Relaxed structures: F-43m CdSe(100) on I-4 ZnIn2Te4(100)

4 cells of CdSe(100) on 1 of ZnIn2Te4(100), with [010] along [010]; the film is strained by +1.3% and +0.7% in the plane and −1.4% along its normal. The learned potential PET-MAD placed the film on the substrate, for up to three pairs of terminations. DFT then relaxed up to 6 Å on each side of the interface, with the rest of the substrate held and the rest of the film rigid, and the same atoms of each slab alone.

The interface (32 Cd, 16 In, 32 Se, 32 Te and 8 Zn atoms), relaxed in r2SCAN+rVV10:
120
Lattice="6.1529 0 0 0 12.3832 0 0 0 64" pbc="T T F"
Te 4.676 10.902 7.349
Te 1.627 7.568 7.415
In 0.036 9.179 8.92
Zn 2.68 6.663 9.508
In 3.502 11.873 9.563
Te 1.449 4.566 10.497
Te 4.843 1.67 10.627
Te 4.487 7.923 10.858
Te 1.483 10.669 10.954
Zn 0.001 0.03 12.291
In 3.058 3.113 12.286
In 6.142 6.186 12.29
Te 4.524 10.746 13.592
Te 1.766 7.829 13.729
Te 1.31 1.637 13.911
Te 4.705 4.555 14.048
In 3.076 0 15.358
Zn 3.076 6.192 15.358
In 0 9.287 15.358
Te 1.447 4.555 16.669
Te 4.843 1.637 16.806
Te 4.387 7.829 16.988
Te 1.629 10.746 17.125
Zn 0 0 18.435
In 3.076 3.096 18.435
In 0 6.192 18.435
Te 4.524 10.746 19.745
Te 1.766 7.829 19.882
Te 1.31 1.637 20.064
Te 4.705 4.555 20.201
In 3.076 0 21.511
Zn 3.076 6.192 21.511
In 0 9.287 21.511
Te 1.447 4.555 22.822
Te 4.843 1.637 22.959
Te 4.387 7.829 23.14
Te 1.629 10.746 23.277
Zn 0 0 24.588
In 3.076 3.096 24.588
In 0 6.192 24.588
Te 4.524 10.746 25.898
Te 1.766 7.829 26.035
Te 1.31 1.637 26.217
Te 4.705 4.555 26.354
Zn 3.112 6.222 27.663
In 6.15 9.292 27.664
In 3.04 12.348 27.662
Te 1.432 4.607 28.946
Te 4.867 1.564 29.067
Te 4.387 7.86 29.308
Te 1.616 10.718 29.439
In 3.065 3.049 30.583
In 0.128 6.353 30.711
Zn 5.986 12.217 30.761
Se 4.58 10.754 32.027
Se 1.621 7.901 32.104
Te 1.484 1.409 32.203
Te 4.593 4.696 32.296
Cd 6.13 9.361 33.597
Cd 3.295 12.195 33.747
Cd 2.88 6.415 33.832
Cd 0.048 3.05 33.958
Se 4.63 7.818 35.228
Se 1.551 10.811 35.223
Se 4.6 1.499 35.332
Se 1.546 4.698 35.343
Cd 3.093 3.099 36.804
Cd 6.096 6.266 36.787
Cd 3.076 9.309 36.776
Cd 0.063 12.34 36.779
Se 1.544 1.561 38.282
Se 4.621 4.657 38.282
Se 1.544 7.753 38.282
Se 4.621 10.849 38.282
Cd 3.083 0.013 39.788
Cd 0.006 3.109 39.788
Cd 3.083 6.205 39.788
Cd 0.006 9.301 39.788
Se 4.621 1.561 41.295
Se 1.544 4.657 41.295
Se 4.621 7.753 41.295
Se 1.544 10.849 41.295
Cd 0.006 0.013 42.801
Cd 3.083 3.109 42.801
Cd 0.006 6.205 42.801
Cd 3.083 9.301 42.801
Se 1.544 1.561 44.307
Se 4.621 4.657 44.307
Se 1.544 7.753 44.307
Se 4.621 10.849 44.307
Cd 3.083 0.013 45.814
Cd 0.006 3.109 45.814
Cd 3.083 6.205 45.814
Cd 0.006 9.301 45.814
Se 4.621 1.561 47.32
Se 1.544 4.657 47.32
Se 4.621 7.753 47.32
Se 1.544 10.849 47.32
Cd 0.006 0.013 48.827
Cd 3.083 3.109 48.827
Cd 0.006 6.205 48.827
Cd 3.083 9.301 48.827
Se 1.544 1.561 50.333
Se 4.621 4.657 50.333
Se 1.544 7.753 50.333
Se 4.621 10.849 50.333
Cd 6.144 3.127 51.834
Cd 3.096 6.186 51.831
Cd 6.144 9.318 51.834
Cd 3.096 12.378 51.831
Se 4.621 1.556 53.351
Se 1.549 4.657 53.359
Se 4.621 7.747 53.351
Se 1.549 10.848 53.359
Cd 0.385 0.382 54.778
Cd 2.714 2.724 54.775
Cd 0.385 6.573 54.778
Cd 2.714 8.916 54.775
Se 1.525 1.58 56.651
Se 1.525 7.772 56.651

The strained slab of F-43m CdSe(100) alone (32 Cd and 32 Se atoms), relaxed in r2SCAN+rVV10:
64
Lattice="6.1529 0 0 0 12.3832 0 0 0 38.4" pbc="T T F"
Se 4.593 4.63 6.857
Se 4.593 10.822 6.857
Cd 5.789 3.497 8.727
Cd 3.469 5.836 8.726
Cd 5.788 9.689 8.727
Cd 3.468 12.028 8.727
Se 4.625 1.565 10.154
Se 1.547 4.663 10.16
Se 4.625 7.757 10.154
Se 1.547 10.855 10.16
Cd 0.018 0.029 11.676
Cd 3.068 3.095 11.673
Cd 0.018 6.22 11.676
Cd 3.068 9.286 11.673
Se 1.544 1.561 13.175
Se 4.621 4.657 13.175
Se 1.544 7.753 13.175
Se 4.621 10.849 13.175
Cd 3.083 0.013 14.681
Cd 0.006 3.109 14.681
Cd 3.083 6.205 14.681
Cd 0.006 9.301 14.681
Se 4.621 1.561 16.188
Se 1.544 4.657 16.188
Se 4.621 7.753 16.188
Se 1.544 10.849 16.188
Cd 0.006 0.013 17.694
Cd 3.083 3.109 17.694
Cd 0.006 6.205 17.694
Cd 3.083 9.301 17.694
Se 1.544 1.561 19.2
Se 4.621 4.657 19.2
Se 1.544 7.753 19.2
Se 4.621 10.849 19.2
Cd 3.083 0.013 20.706
Cd 0.006 3.109 20.706
Cd 3.083 6.205 20.706
Cd 0.006 9.301 20.706
Se 4.621 1.561 22.213
Se 1.544 4.657 22.213
Se 4.621 7.753 22.213
Se 1.544 10.849 22.213
Cd 0.006 0.013 23.719
Cd 3.083 3.109 23.719
Cd 0.006 6.205 23.719
Cd 3.083 9.301 23.719
Se 1.544 1.561 25.226
Se 4.621 4.657 25.226
Se 1.544 7.753 25.226
Se 4.621 10.849 25.226
Cd 6.144 3.127 26.726
Cd 3.096 6.186 26.723
Cd 6.144 9.318 26.726
Cd 3.096 12.378 26.723
Se 4.621 1.556 28.243
Se 4.621 7.747 28.243
Se 1.549 4.657 28.252
Se 1.549 10.848 28.252
Cd 0.385 0.382 29.671
Cd 2.714 2.724 29.668
Cd 0.385 6.573 29.671
Cd 2.714 8.916 29.668
Se 1.525 1.58 31.544
Se 1.525 7.772 31.544

The interface (32 Cd, 16 In, 32 Se, 32 Te and 8 Zn atoms), relaxed in r2SCAN+rVV10:
120
Lattice="6.1529 0 0 0 12.3832 0 0 0 64" pbc="T T F"
Te 1.627 7.568 7.619
Te 4.676 10.902 7.553
In 0.036 9.179 9.123
Zn 2.68 6.663 9.712
In 3.502 11.873 9.766
Te 1.449 4.566 10.701
Te 4.843 1.67 10.831
Te 4.487 7.923 11.062
Te 1.483 10.669 11.158
Zn 0.001 0.03 12.495
In 3.058 3.113 12.49
In 6.142 6.186 12.494
Te 4.524 10.746 13.796
Te 1.766 7.829 13.933
Te 1.31 1.637 14.115
Te 4.705 4.555 14.252
In 3.076 0 15.562
Zn 3.076 6.192 15.562
In 0 9.287 15.562
Te 1.447 4.555 16.872
Te 4.843 1.637 17.009
Te 4.387 7.829 17.191
Te 1.629 10.746 17.328
Zn 0 0 18.639
In 3.076 3.096 18.639
In 0 6.192 18.639
Te 4.524 10.746 19.949
Te 1.766 7.829 20.086
Te 1.31 1.637 20.268
Te 4.705 4.555 20.405
In 3.076 0 21.715
Zn 3.076 6.192 21.715
In 0 9.287 21.715
Te 1.447 4.555 23.025
Te 4.843 1.637 23.162
Te 4.387 7.829 23.344
Te 1.629 10.746 23.481
Zn 0 0 24.791
In 3.076 3.096 24.791
In 0 6.192 24.791
Te 4.524 10.746 26.102
Te 1.766 7.829 26.239
Te 1.31 1.637 26.421
Te 4.705 4.555 26.558
Zn 3.087 6.234 27.873
In 0.002 9.283 27.868
In 3.065 12.352 27.876
Te 1.591 4.462 29.165
Te 4.74 1.738 29.258
Te 4.412 7.842 29.545
Te 1.605 10.727 29.669
Zn 0.319 0.439 30.619
In 5.795 5.667 30.662
In 3.049 3.002 31.204
Te 1.649 1.151 32.646
Te 4.29 4.913 32.807
Cd 0.026 2.994 34.324
Se 4.486 1.283 35.163
Se 1.745 4.7 35.151
Se 4.465 7.487 35.215
Cd 0.051 9.215 35.197
Se 1.796 10.931 35.182
Cd 0.074 0.018 36.691
Cd 3.131 2.991 36.668
Cd 0.033 6.02 36.707
Cd 3.117 9.224 36.792
Se 1.611 1.484 38.243
Se 4.653 4.521 38.231
Se 1.555 7.63 38.213
Se 4.723 10.767 38.213
Cd 0.058 3.004 39.727
Cd 3.134 6.099 39.727
Cd 0.058 9.195 39.727
Cd 3.134 12.291 39.727
Se 4.672 1.456 41.234
Se 1.596 4.551 41.234
Se 4.672 7.647 41.234
Se 1.596 10.743 41.234
Cd 3.134 3.004 42.74
Cd 0.058 6.099 42.74
Cd 3.134 9.195 42.74
Cd 0.058 12.291 42.74
Se 1.596 1.456 44.246
Se 4.672 4.551 44.246
Se 1.596 7.647 44.246
Se 4.672 10.743 44.246
Cd 0.058 3.004 45.753
Cd 3.134 6.099 45.753
Cd 0.058 9.195 45.753
Cd 3.134 12.291 45.753
Se 4.672 1.456 47.259
Se 1.596 4.551 47.259
Se 4.672 7.647 47.259
Se 1.596 10.743 47.259
Cd 3.134 3.004 48.765
Cd 0.058 6.099 48.765
Cd 3.134 9.195 48.765
Cd 0.058 12.291 48.765
Se 1.596 1.456 50.272
Se 4.672 4.551 50.272
Se 1.596 7.647 50.272
Se 4.672 10.743 50.272
Cd 0.058 3.004 51.778
Cd 3.134 6.099 51.778
Cd 0.058 9.195 51.778
Cd 3.134 12.291 51.778
Se 4.66 1.449 53.274
Se 1.604 4.562 53.274
Se 4.66 7.64 53.274
Se 1.604 10.754 53.274
Cd 3.129 3.003 54.806
Cd 0.054 6.102 54.8
Cd 3.129 9.194 54.806
Cd 0.054 12.293 54.8
Se 1.406 1.639 56.344
Se 4.861 4.363 56.336
Se 1.406 7.83 56.344
Se 4.861 10.555 56.336
Cd 3.136 6.098 56.438
Cd 3.136 12.29 56.438

The strained slab of F-43m CdSe(100) alone (32 Cd and 32 Se atoms), relaxed in r2SCAN+rVV10:
64
Lattice="6.1529 0 0 0 12.3832 0 0 0 34.56" pbc="T T F"
Cd 0.059 2.997 6.599
Cd 0.058 9.189 6.594
Se 4.481 1.266 6.684
Se 1.784 4.734 6.696
Se 4.48 7.457 6.689
Se 1.783 10.925 6.693
Cd 3.128 2.993 8.23
Cd 0.05 6.093 8.226
Cd 3.127 9.186 8.231
Cd 0.048 12.284 8.223
Se 1.578 1.454 9.757
Se 4.676 4.535 9.757
Se 1.581 7.646 9.758
Se 4.676 10.726 9.758
Cd 0.054 2.996 11.255
Cd 3.131 6.092 11.255
Cd 0.054 9.188 11.255
Cd 3.131 12.283 11.255
Se 4.669 1.448 12.761
Se 1.593 4.544 12.761
Se 4.669 7.64 12.761
Se 1.593 10.736 12.761
Cd 3.131 2.996 14.268
Cd 0.054 6.092 14.268
Cd 3.131 9.188 14.268
Cd 0.054 12.283 14.268
Se 1.593 1.448 15.774
Se 4.669 4.544 15.774
Se 1.593 7.64 15.774
Se 4.669 10.736 15.774
Cd 0.054 2.996 17.28
Cd 3.131 6.092 17.28
Cd 0.054 9.188 17.28
Cd 3.131 12.283 17.28
Se 4.669 1.448 18.787
Se 1.593 4.544 18.787
Se 4.669 7.64 18.787
Se 1.593 10.736 18.787
Cd 3.131 2.996 20.293
Cd 0.054 6.092 20.293
Cd 3.131 9.188 20.293
Cd 0.054 12.283 20.293
Se 1.593 1.448 21.799
Se 4.669 4.544 21.799
Se 1.593 7.64 21.799
Se 4.669 10.736 21.799
Cd 0.054 2.996 23.305
Cd 3.131 6.092 23.305
Cd 0.054 9.188 23.305
Cd 3.131 12.283 23.305
Se 4.656 1.441 24.801
Se 1.6 4.555 24.801
Se 4.656 7.633 24.801
Se 1.6 10.747 24.801
Cd 3.125 2.995 26.334
Cd 0.051 6.094 26.328
Cd 3.125 9.187 26.334
Cd 0.051 12.286 26.328
Se 1.402 1.631 27.871
Se 4.858 4.356 27.864
Se 1.402 7.823 27.871
Se 4.858 10.547 27.864
Cd 3.133 6.091 27.965
Cd 3.133 12.283 27.965
